Relaxed structures from a DFT study of interstitial Ta at the 30° Shockley partial in Si (Fd-3m)

They can include metastable forms and reference structures, such as a clean host or a free molecule. Learned potentials proposed many of the starting structures, and made any amorphous part.

The defect in the dipole's cell (Si576Ta, charge +1), relaxed in r2SCAN:
577
Lattice="20.5541 -18.8822 0.9265 19.5229 18.8822 -0.7957 0 0 15.3992" pbc="T T T"
Si 11.99 9.017 -0.333
Si 27.565 9.826 -0.261
Si 16.5 5.888 -0.159
Si 25.386 6.666 -0.172
Si 25.362 9.016 -0.183
Si 14.229 9.803 -0.218
Si 14.254 12.172 -0.201
Si 16.552 3.532 -0.091
Si 23.232 3.529 -0.071
Si 23.175 5.881 -0.126
Si 18.725 6.668 -0.128
Si 18.705 9.025 -0.145
Si 20.929 9.806 -0.137
Si 20.935 12.163 -0.109
Si 23.155 12.947 -0.133
Si 16.493 12.959 -0.12
Si 23.189 15.304 -0.067
Si 21.023 2.741 -0.049
Si 16.553 15.322 -0.037
Si 18.799 16.111 -0.02
Si 12.379 -0.41 0.138
Si 18.917 -0.395 0.078
Si 14.552 0.39 0.064
Si 21.123 0.388 0.06
Si 25.716 -2.748 0.21
Si 12.418 -2.776 0.264
Si 10.284 -6.031 0.437
Si 10.279 -3.724 0.435
Si 30.245 -3.531 0.389
Si 30.281 -5.898 0.495
Si 8.044 -6.724 0.556
Si 32.591 -2.966 0.631
Si 5.873 -2.774 0.67
Si 5.951 -0.394 0.848
Si 3.787 0.407 0.941
Si 39.556 -0.404 1.072
Si 37.371 0.419 1.127
Si 4.064 2.761 1.163
Si 6.333 3.524 1.241
Si 6.373 5.887 1.315
Si 32.963 -0.183 1.398
Si 33.153 3.635 1.453
Si 33.141 5.973 1.487
Si 8.623 6.637 1.512
Si 28.702 6.721 1.615
Si 28.687 9.059 1.635
Si 10.871 9.818 1.565
Si 9.185 -0.623 1.715
Si 10.95 2.692 1.676
Si 30.939 2.921 1.653
Si 13.136 5.876 1.673
Si 26.511 5.888 1.74
Si 15.366 6.667 1.749
Si 15.355 9.029 1.723
Si 13.174 3.514 1.756
Si 26.56 3.532 1.795
Si 19.843 5.882 1.806
Si 22.061 6.663 1.799
Si 22.037 9.016 1.784
Si 17.586 9.811 1.776
Si 24.253 9.797 1.75
Si 24.251 12.146 1.774
Si 17.602 12.171 1.804
Si 19.832 12.955 1.824
Si 24.489 0.389 1.94
Si 17.682 2.745 1.858
Si 24.358 2.742 1.853
Si 19.9 3.527 1.865
Si 19.883 15.312 1.898
Si 22.109 16.106 1.882
Si 28.919 -0.458 1.96
Si 15.597 -0.398 2.038
Si 22.28 -0.4 1.975
Si 11.246 0.367 2.035
Si 17.803 0.393 2
Si 17.974 -16.093 2.103
Si 20.2 -15.31 2.081
Si 20.172 -3.532 2.109
Si 15.721 -2.751 2.125
Si 22.389 -2.752 2.113
Si 20.243 -12.953 2.153
Si 22.472 -12.178 2.166
Si 15.832 -12.139 2.209
Si 15.823 -9.793 2.231
Si 22.48 -9.819 2.194
Si 24.712 -9.051 2.238
Si 18.04 -9.016 2.192
Si 18.013 -6.665 2.177
Si 24.69 -6.689 2.215
Si 13.567 -5.9 2.243
Si 20.23 -5.886 2.166
Si 26.785 -3.551 2.194
Si 13.523 -3.548 2.19
Si 26.924 -5.917 2.286
Si 9.165 -2.882 2.327
Si 29.025 -2.905 2.307
Si 29.191 -9.866 2.394
Si 11.386 -9.058 2.353
Si 11.372 -6.721 2.372
Si 31.44 -6.687 2.44
Ta 31.393 -1.86 2.371
Si 30.895 0.703 2.409
Si 6.939 -5.956 2.5
Si 6.957 -3.618 2.545
Si 33.677 -5.909 2.63
Si 33.782 -3.547 2.665
Si 7.255 0.364 2.696
Si 36.01 -2.726 2.816
Si 2.718 -0.408 2.86
Si 0.53 0.403 2.915
Si 36.28 -0.369 3.043
Si 7.478 2.703 3.15
Si 34.174 0.589 3.226
Si 34.255 2.922 3.372
Si 32.032 6.729 3.435
Si 9.748 3.429 3.533
Si 9.752 5.819 3.472
Si 29.794 6.033 3.549
Si 11.99 9.022 3.522
Si 29.802 3.721 3.562
Si 11.987 6.642 3.57
Si 14.225 9.815 3.632
Si 27.58 9.812 3.587
Si 14.241 12.188 3.645
Si 14.319 2.736 3.723
Si 27.674 2.742 3.712
Si 16.494 5.885 3.692
Si 23.185 5.88 3.721
Si 18.721 6.666 3.722
Si 25.397 6.669 3.672
Si 18.704 9.024 3.703
Si 25.369 9.02 3.664
Si 20.929 9.807 3.711
Si 20.941 12.165 3.737
Si 23.164 12.949 3.714
Si 16.484 12.966 3.724
Si 27.742 0.363 3.842
Si 21.031 2.742 3.798
Si 16.545 3.527 3.761
Si 23.24 3.526 3.775
Si 16.541 15.328 3.806
Si 23.212 15.307 3.777
Si 18.785 16.112 3.836
Si 18.959 -0.394 3.915
Si 25.547 -0.399 3.908
Si 14.44 0.387 3.945
Si 21.165 0.39 3.896
Si 21.279 -16.112 4
Si 23.52 -15.324 4.022
Si 16.844 -3.535 4.049
Si 19.052 -2.747 4.023
Si 12.226 -0.427 4.045
Si 16.94 -15.242 4.061
Si 23.572 -12.966 4.095
Si 16.945 -12.902 4.12
Si 19.16 -12.14 4.089
Si 19.154 -9.791 4.116
Si 21.375 -9.021 4.117
Si 21.348 -6.668 4.101
Si 16.9 -5.886 4.104
Si 23.572 -5.897 4.128
Si 23.508 -3.543 4.065
Si 12.412 -2.773 4.121
Si 25.724 -2.744 4.12
Si 25.813 -12.199 4.158
Si 12.507 -9.822 4.249
Si 25.83 -9.835 4.178
Si 14.713 -9.02 4.167
Si 14.69 -6.672 4.156
Si 28.068 -6.691 4.243
Si 28.068 -9.065 4.292
Si 10.241 -5.911 4.293
Si 30.312 -5.923 4.337
Si 10.221 -3.551 4.299
Si 30.24 -3.571 4.291
Si 8.043 -6.724 4.407
Si 5.915 -2.793 4.512
Si 32.616 -2.669 4.555
Si 6.132 -0.432 4.635
Si 3.925 0.39 4.745
Si 30.946 0.663 4.836
Si 39.495 -0.402 4.957
Si 37.308 0.42 5.028
Si 4.084 2.754 5.002
Si 33.022 -0.325 5.057
Si 6.347 3.515 5.075
Si 6.383 5.882 5.157
Si 33.14 3.678 5.309
Si 30.94 2.93 5.421
Si 33.141 6.002 5.353
Si 8.629 6.637 5.358
Si 10.87 9.823 5.423
Si 10.923 2.678 5.541
Si 13.127 5.866 5.526
Si 28.698 6.724 5.513
Si 28.687 9.061 5.507
Si 13.16 3.499 5.611
Si 26.555 3.533 5.636
Si 26.507 5.889 5.593
Si 15.36 6.662 5.599
Si 22.064 6.662 5.643
Si 15.352 9.027 5.568
Si 22.037 9.015 5.631
Si 17.585 9.809 5.622
Si 24.253 9.794 5.598
Si 24.247 12.143 5.627
Si 17.602 12.17 5.644
Si 28.994 -0.363 5.723
Si 17.687 2.746 5.702
Si 24.353 2.744 5.708
Si 19.903 3.528 5.71
Si 19.846 5.882 5.652
Si 19.835 12.953 5.668
Si 19.891 15.311 5.738
Si 22.12 16.106 5.721
Si 15.633 -0.399 5.842
Si 17.83 0.394 5.819
Si 24.456 0.391 5.829
Si 20.197 -15.307 5.943
Si 22.255 -0.4 5.85
Si 17.97 -16.093 5.97
Si 20.242 -12.949 6.008
Si 22.471 -12.17 6.021
Si 22.486 -9.81 6.046
Si 18.041 -9.012 6.046
Si 18.011 -6.662 6.033
Si 20.228 -5.885 6.02
Si 13.529 -3.552 6.039
Si 20.167 -3.532 5.962
Si 15.727 -2.751 5.966
Si 22.381 -2.752 5.969
Si 11.09 0.348 5.985
Si 15.835 -12.128 6.061
Si 15.825 -9.785 6.086
Si 24.719 -9.036 6.092
Si 24.71 -6.672 6.067
Si 13.572 -5.903 6.085
Si 26.945 -5.888 6.141
Si 26.915 -3.519 6.062
Si 29.153 -2.693 6.148
Si 29.194 -9.864 6.244
Si 11.386 -9.06 6.179
Si 11.375 -6.724 6.174
Si 31.438 -6.68 6.312
Si 9.14 -2.873 6.304
Si 6.933 -5.96 6.354
Si 6.94 -3.623 6.423
Si 33.672 -5.887 6.481
Si 33.687 -3.507 6.548
Si 7.091 0.392 6.649
Si 35.969 -2.747 6.652
Si 2.778 -0.406 6.655
Si 0.588 0.403 6.722
Si 36.163 -0.387 6.937
Si 9.142 -0.621 6.959
Si 7.449 2.721 7.019
Si 33.969 0.454 7.093
Si 34.173 2.815 7.2
Si 9.745 5.825 7.326
Si 32.026 6.747 7.297
Si 9.733 3.438 7.389
Si 29.845 3.579 7.417
Si 29.828 5.933 7.406
Si 11.984 6.641 7.422
Si 11.991 9.02 7.372
Si 27.566 9.825 7.438
Si 16.502 5.887 7.537
Si 25.387 6.664 7.523
Si 25.363 9.015 7.513
Si 14.226 9.816 7.476
Si 14.249 12.19 7.487
Si 14.333 2.735 7.569
Si 21.023 2.742 7.649
Si 27.665 2.766 7.565
Si 16.553 3.531 7.607
Si 23.232 3.53 7.625
Si 23.175 5.882 7.572
Si 18.726 6.668 7.57
Si 18.705 9.026 7.551
Si 20.929 9.805 7.56
Si 20.935 12.162 7.587
Si 23.156 12.945 7.565
Si 16.492 12.959 7.569
Si 16.539 15.319 7.638
Si 23.191 15.302 7.631
Si 25.636 -0.397 7.734
Si 27.848 0.418 7.652
Si 18.789 16.11 7.671
Si 21.297 -16.112 7.845
Si 12.38 -0.41 7.837
Si 18.918 -0.394 7.776
Si 14.553 0.389 7.764
Si 21.124 0.389 7.756
Si 16.875 -15.296 7.912
Si 23.536 -15.323 7.863
Si 23.583 -12.964 7.939
Si 19.137 -12.163 7.941
Si 21.35 -6.672 7.949
Si 16.835 -3.531 7.902
Si 23.523 -3.537 7.906
Si 19.041 -2.746 7.875
Si 25.749 -2.748 7.945
Si 16.915 -12.941 7.972
Si 25.825 -12.197 8.003
Si 19.145 -9.807 7.966
Si 25.842 -9.828 8.026
Si 14.706 -9.019 8.022
Si 21.369 -9.028 7.968
Si 14.679 -6.672 8.011
Si 16.89 -5.883 7.957
Si 23.576 -5.894 7.975
Si 12.418 -2.777 7.963
Si 12.49 -9.795 8.108
Si 28.08 -9.048 8.142
Si 28.081 -6.668 8.096
Si 10.284 -6.032 8.137
Si 10.28 -3.724 8.135
Si 30.321 -3.454 8.148
Si 30.316 -5.846 8.193
Si 8.045 -6.726 8.255
Si 5.874 -2.775 8.369
Si 32.584 -2.699 8.496
Si 5.952 -0.395 8.546
Si 3.789 0.408 8.639
Si 39.556 -0.406 8.767
Si 37.368 0.404 8.824
Si 4.068 2.762 8.863
Si 6.335 3.526 8.941
Si 32.821 -0.368 9.001
Si 6.377 5.89 9.015
Si 33.117 3.625 9.161
Si 33.134 5.963 9.195
Si 8.626 6.641 9.212
Si 28.696 6.732 9.325
Si 28.684 9.067 9.34
Si 10.872 9.831 9.267
Si 9.185 -0.624 9.414
Si 10.951 2.691 9.375
Si 30.911 2.883 9.371
Si 13.137 5.874 9.372
Si 26.506 5.896 9.442
Si 15.368 6.665 9.444
Si 15.356 9.027 9.412
Si 24.254 9.794 9.45
Si 13.175 3.512 9.456
Si 26.55 3.543 9.494
Si 19.844 5.883 9.505
Si 22.062 6.663 9.498
Si 22.037 9.016 9.483
Si 17.587 9.81 9.472
Si 24.251 12.144 9.473
Si 17.602 12.171 9.497
Si 19.832 12.953 9.52
Si 24.477 0.391 9.639
Si 17.684 2.746 9.557
Si 24.352 2.745 9.553
Si 19.901 3.528 9.564
Si 19.879 15.31 9.589
Si 22.107 16.105 9.577
Si 15.6 -0.397 9.738
Si 22.272 -0.4 9.674
Si 28.833 -0.382 9.655
Si 11.246 0.367 9.734
Si 17.806 0.394 9.7
Si 17.971 -16.109 9.804
Si 20.196 -15.315 9.782
Si 20.169 -3.534 9.806
Si 22.384 -2.752 9.808
Si 15.72 -2.749 9.825
Si 20.241 -12.958 9.853
Si 22.471 -12.178 9.867
Si 15.823 -12.146 9.913
Si 15.82 -9.798 9.934
Si 22.483 -9.819 9.894
Si 18.036 -9.02 9.893
Si 24.715 -9.044 9.939
Si 18.011 -6.668 9.878
Si 24.701 -6.682 9.915
Si 13.567 -5.898 9.944
Si 20.227 -5.887 9.865
Si 13.522 -3.546 9.891
Si 26.887 -3.534 9.909
Si 26.931 -5.897 9.991
Si 9.166 -2.883 10.027
Si 29.108 -2.712 9.996
Si 30.89 0.62 9.973
Si 29.197 -9.859 10.094
Si 11.383 -9.051 10.06
Si 11.37 -6.716 10.076
Si 31.444 -6.668 10.15
Si 6.939 -5.958 10.2
Si 6.957 -3.619 10.244
Si 33.691 -5.907 10.335
Si 33.741 -3.539 10.39
Si 7.255 0.363 10.395
Si 36.008 -2.769 10.506
Si 2.72 -0.409 10.557
Si 0.533 0.399 10.61
Si 36.292 -0.416 10.738
Si 7.478 2.702 10.848
Si 34.129 0.385 10.852
Si 34.204 2.768 11.028
Si 32.028 6.725 11.139
Si 9.748 3.427 11.232
Si 9.752 5.817 11.17
Si 11.99 9.018 11.219
Si 29.794 3.72 11.259
Si 29.789 6.03 11.255
Si 11.987 6.639 11.268
Si 14.23 9.794 11.327
Si 27.578 9.815 11.292
Si 14.255 12.158 11.334
Si 14.32 2.735 11.422
Si 27.658 2.766 11.42
Si 16.495 5.885 11.389
Si 23.184 5.882 11.423
Si 18.721 6.668 11.421
Si 25.396 6.668 11.378
Si 18.703 9.026 11.402
Si 25.368 9.02 11.367
Si 20.928 9.807 11.41
Si 20.94 12.165 11.436
Si 16.491 12.949 11.428
Si 23.164 12.948 11.413
Si 27.695 0.399 11.546
Si 21.031 2.743 11.499
Si 16.546 3.527 11.46
Si 23.24 3.528 11.477
Si 16.549 15.309 11.501
Si 23.209 15.306 11.475
Si 18.788 16.106 11.531
Si 18.96 -0.393 11.617
Si 25.523 -0.402 11.611
Si 14.441 0.387 11.645
Si 21.166 0.391 11.599
Si 21.28 -16.115 11.697
Si 23.521 -15.323 11.72
Si 16.842 -3.535 11.748
Si 19.048 -2.747 11.72
Si 12.227 -0.426 11.745
Si 16.887 -15.308 11.752
Si 16.918 -12.952 11.816
Si 23.575 -12.964 11.794
Si 19.138 -12.169 11.787
Si 19.141 -9.812 11.814
Si 21.365 -9.034 11.815
Si 21.341 -6.678 11.798
Si 16.899 -5.887 11.803
Si 23.565 -5.902 11.823
Si 23.505 -3.546 11.753
Si 12.411 -2.771 11.822
Si 25.72 -2.752 11.788
Si 25.817 -12.193 11.857
Si 25.838 -9.827 11.876
Si 14.711 -9.021 11.868
Si 14.689 -6.673 11.856
Si 28.08 -6.673 11.939
Si 12.507 -9.826 11.952
Si 28.078 -9.051 11.99
Si 10.239 -5.907 11.996
Si 30.319 -5.858 12.036
Si 10.22 -3.548 12
Si 30.317 -3.472 11.977
Si 8.041 -6.721 12.11
Si 5.913 -2.794 12.21
Si 32.598 -2.732 12.294
Si 6.131 -0.433 12.334
Si 3.924 0.389 12.444
Si 30.939 0.608 12.429
Si 32.982 -0.418 12.745
Si 39.501 -0.408 12.654
Si 37.314 0.403 12.713
Si 4.084 2.752 12.701
Si 6.347 3.514 12.774
Si 6.383 5.881 12.855
Si 33.14 3.615 12.974
Si 33.143 5.955 13.036
Si 30.941 2.861 13.083
Si 8.629 6.635 13.056
Si 10.868 9.824 13.116
Si 10.923 2.678 13.241
Si 13.128 5.864 13.224
Si 28.698 6.723 13.216
Si 28.687 9.061 13.211
Si 13.16 3.498 13.31
Si 26.506 5.889 13.304
Si 15.361 6.658 13.299
Si 22.063 6.663 13.345
Si 15.355 9.02 13.27
Si 22.035 9.016 13.332
Si 17.586 9.807 13.326
Si 24.251 9.795 13.3
Si 24.246 12.144 13.328
Si 28.994 -0.372 13.388
Si 17.686 2.747 13.403
Si 24.352 2.744 13.413
Si 19.903 3.529 13.412
Si 26.554 3.532 13.353
Si 19.845 5.883 13.353
Si 17.605 12.168 13.353
Si 19.836 12.952 13.371
Si 19.891 15.309 13.438
Si 22.119 16.106 13.42
Si 15.633 -0.398 13.543
Si 17.83 0.395 13.521
Si 24.457 0.392 13.538
Si 20.19 -15.315 13.636
Si 22.256 -0.401 13.558
Si 17.963 -16.11 13.658
Si 20.236 -12.958 13.704
Si 22.465 -12.176 13.718
Si 22.48 -9.818 13.743
Si 18.036 -9.021 13.743
Si 18.008 -6.669 13.731
Si 20.224 -5.889 13.717
Si 13.53 -3.551 13.739
Si 20.161 -3.535 13.657
Si 26.882 -3.532 13.735
Si 15.727 -2.751 13.666
Si 22.373 -2.755 13.657
Si 11.089 0.348 13.685
Si 15.828 -12.147 13.754
Si 15.82 -9.799 13.782
Si 24.713 -9.043 13.788
Si 24.7 -6.681 13.761
Si 13.572 -5.902 13.785
Si 26.932 -5.898 13.833
Si 29.103 -2.708 13.81
Si 29.194 -9.866 13.941
Si 11.384 -9.059 13.878
Si 11.374 -6.724 13.873
Si 31.428 -6.678 14.002
Si 9.138 -2.871 14.005
Si 6.931 -5.957 14.056
Si 6.937 -3.621 14.124
Si 33.689 -5.954 14.178
Si 33.773 -3.595 14.151
Si 7.089 0.392 14.349
Si 36.01 -2.761 14.367
Si 2.778 -0.407 14.356
Si 0.586 0.399 14.423
Si 36.188 -0.396 14.631
Si 9.14 -0.62 14.66
Si 33.983 0.408 14.747
Si 7.448 2.72 14.718
Si 34.177 2.787 14.882
Si 9.744 5.823 15.024
Si 32.033 6.728 14.979
Si 9.732 3.437 15.088
Si 29.855 3.543 15.08
Si 29.836 5.91 15.097
Si 11.983 6.64 15.119
Si 27.896 0.379 15.35
Si 14.332 2.736 15.269
Si 27.677 2.735 15.276
Si 25.656 -0.398 15.438
Si 21.292 -16.115 15.54
Si 16.875 -15.307 15.602
Si 23.531 -15.328 15.561
Si 23.577 -12.971 15.636
Si 19.134 -12.169 15.638
Si 21.345 -6.676 15.647
Si 16.836 -3.533 15.601
Si 23.5 -3.543 15.597
Si 19.043 -2.748 15.574
Si 16.912 -12.949 15.666
Si 25.817 -12.208 15.7
Si 19.142 -9.812 15.663
Si 25.829 -9.844 15.723
Si 14.706 -9.024 15.716
Si 21.366 -9.033 15.665
Si 14.679 -6.676 15.708
Si 16.89 -5.886 15.655
Si 23.571 -5.9 15.67
Si 12.492 -9.809 15.798
Si 28.064 -9.074 15.839
Si 28.055 -6.703 15.785
